Relaxed crystal structures

Pb2B5O9I (Pnn2), relaxed in r2SCAN:
{"group": "Pnn2", "cell": {"a": 11.601, "b": 11.77, "c": 6.518}, "sites": [["Pb", "4c", 0.0518, 0.2379, 0], ["Pb", "4c", 0.2316, 0.4633, 0.3506], ["B", "4c", 0.0099, 0.7533, 0.4778], ["B", "4c", 0.181, 0.7312, 0.703], ["B", "4c", 0.2033, 0.8229, 0.3513], ["B", "4c", 0.2139, 0.2136, 0.536], ["B", "4c", 0.2332, 0.0459, 0.3175], ["O", "4c", 0.0557, 0.7203, 0.6619], ["O", "4c", 0.0794, 0.7944, 0.3253], ["O", "4c", 0.1053, 0.26, 0.4366], ["O", "4c", 0.192, 0.7648, 0.9174], ["O", "4c", 0.2143, 0.0874, 0.5103], ["O", "4c", 0.2214, 0.2391, 0.7513], ["O", "4c", 0.2248, 0.9352, 0.2591], ["O", "4c", 0.2318, 0.8206, 0.5723], ["O", "4c", 0.2386, 0.6213, 0.6619], ["I", "2a", 0, 0, 0.7961], ["I", "2b", 0, 0.5, 0.0598]]}

Na4B2O5 (Cmcm), relaxed in r2SCAN:
{"group": "Cmcm", "cell": {"a": 3.457, "b": 11.291, "c": 13.63}, "sites": [["Na", "4b", 0, 0.5, 0], ["Na", "4c", 0, 0.5833, 0.25], ["Na", "8f", 0, 0.2155, 0.0851], ["B", "8f", 0, 0.9148, 0.1541], ["O", "4c", 0, 0.8616, 0.25], ["O", "8f", 0, 0.0345, 0.1425], ["O", "8f", 0, 0.8392, 0.0766]]}

NaBO2 (P21/c), relaxed in r2SCAN:
{"group": "P2_1/c", "cell": {"a": 6.886, "b": 4.458, "c": 6.512, "beta": 124.43}, "sites": [["Na", "4e", 0.3805, 0.2381, 0.2564], ["B", "4e", 0.1136, 0.6767, 0.274], ["O", "4e", 0.0753, 0.3649, 0.2888], ["O", "4e", 0.3155, 0.7536, 0.3087]]}

NaLiB2O4 (P-1), relaxed in r2SCAN:
{"group": "P-1", "cell": {"a": 5.589, "b": 4.416, "c": 6.594, "alpha": 90.36, "beta": 93.71, "gamma": 89.42}, "sites": [["Na", "2i", 0.3828, 0.247, 0.4097], ["Li", "2i", 0.5358, 0.7231, 0.1251], ["B", "2i", 0.0724, 0.6834, 0.284], ["B", "2i", 0.8346, 0.1875, 0.2128], ["O", "2i", 0.0269, 0.3703, 0.2711], ["O", "2i", 0.8714, 0.8704, 0.2382], ["O", "2i", 0.2949, 0.7651, 0.3408], ["O", "2i", 0.6213, 0.2823, 0.1401]]}

Na2Li3B5O10 (P21/c), relaxed in r2SCAN:
{"group": "P2_1/c", "cell": {"a": 27.33, "b": 4.395, "c": 6.452, "beta": 93.5}, "sites": [["Li", "4e", 0.0126, 0.7111, 0.1326], ["Li", "4e", 0.1803, 0.2129, 0.0467], ["Li", "4e", 0.2056, 0.7121, 0.8121], ["Na", "4e", 0.3695, 0.2466, 0.5912], ["Na", "4e", 0.4204, 0.743, 0.4577], ["B", "4e", 0.0723, 0.1787, 0.1058], ["B", "4e", 0.1206, 0.6788, 0.0726], ["B", "4e", 0.2658, 0.179, 0.808], ["B", "4e", 0.3141, 0.6787, 0.7669], ["B", "4e", 0.4761, 0.1762, 0.2869], ["O", "4e", 0.0275, 0.2778, 0.1344], ["O", "4e", 0.0801, 0.8609, 0.1062], ["O", "4e", 0.1129, 0.361, 0.0718], ["O", "4e", 0.1656, 0.7779, 0.0448], ["O", "4e", 0.2199, 0.2766, 0.8102], ["O", "4e", 0.2743, 0.8628, 0.8125], ["O", "4e", 0.3073, 0.3622, 0.8048], ["O", "4e", 0.3557, 0.7619, 0.6899], ["O", "4e", 0.4339, 0.257, 0.3602], ["O", "4e", 0.4837, 0.861, 0.2509]]}

NaBO2 (P21/c), relaxed in HSE06:
{"group": "P2_1/c", "cell": {"a": 6.14, "b": 4.458, "c": 8.164, "beta": 109.71}, "sites": [["Na", "4e", 0.461, 0.244, 0.3649], ["B", "4e", 0.1187, 0.6771, 0.2794], ["O", "4e", 0.072, 0.3662, 0.2673], ["O", "4e", 0.3396, 0.7575, 0.3345]]}

Na2Li3B5O10 (P21/c), relaxed in HSE06:
{"group": "P2_1/c", "cell": {"a": 27.332, "b": 4.396, "c": 6.635, "beta": 90.62}, "sites": [["Li", "4e", 0.0117, 0.7127, 0.1286], ["Li", "4e", 0.1816, 0.2134, 0.0824], ["Li", "4e", 0.2053, 0.7121, 0.8407], ["Na", "4e", 0.3702, 0.2422, 0.6143], ["Na", "4e", 0.4194, 0.7385, 0.4568], ["B", "4e", 0.0722, 0.1817, 0.1134], ["B", "4e", 0.1213, 0.6817, 0.0974], ["B", "4e", 0.2657, 0.1791, 0.8326], ["B", "4e", 0.3138, 0.6775, 0.7871], ["B", "4e", 0.4763, 0.1742, 0.2908], ["O", "4e", 0.0267, 0.2796, 0.1279], ["O", "4e", 0.08, 0.8648, 0.1143], ["O", "4e", 0.1135, 0.3649, 0.096], ["O", "4e", 0.1668, 0.7796, 0.0836], ["O", "4e", 0.2199, 0.2756, 0.8364], ["O", "4e", 0.2743, 0.8638, 0.836], ["O", "4e", 0.307, 0.3632, 0.829], ["O", "4e", 0.3554, 0.7579, 0.7042], ["O", "4e", 0.434, 0.2525, 0.3696], ["O", "4e", 0.484, 0.861, 0.2519]]}

Na2Li3B5O10 (I-4), relaxed in r2SCAN:
{"group": "I-4", "cell": {"a": 9.832, "c": 6.406}, "sites": [["Na", "8g", 0.201, 0.403, 0.4926], ["Li", "2b", 0, 0, 0.5], ["Li", "2c", 0, 0.5, 0.25], ["Li", "8g", 0.0952, 0.1971, 0.7301], ["B", "2a", 0, 0, 0], ["B", "2d", 0, 0.5, 0.75], ["B", "8g", 0.2, 0.4009, 0.0001], ["B", "8g", 0.1031, 0.1983, 0.2543], ["O", "8g", 0.1027, 0.0705, 0.1304], ["O", "8g", 0.5028, 0.8719, 0.1274], ["O", "8g", 0.8991, 0.6677, 0.1413], ["O", "8g", 0.3097, 0.4758, 0.1164], ["O", "8g", 0.7018, 0.266, 0.1302]]}
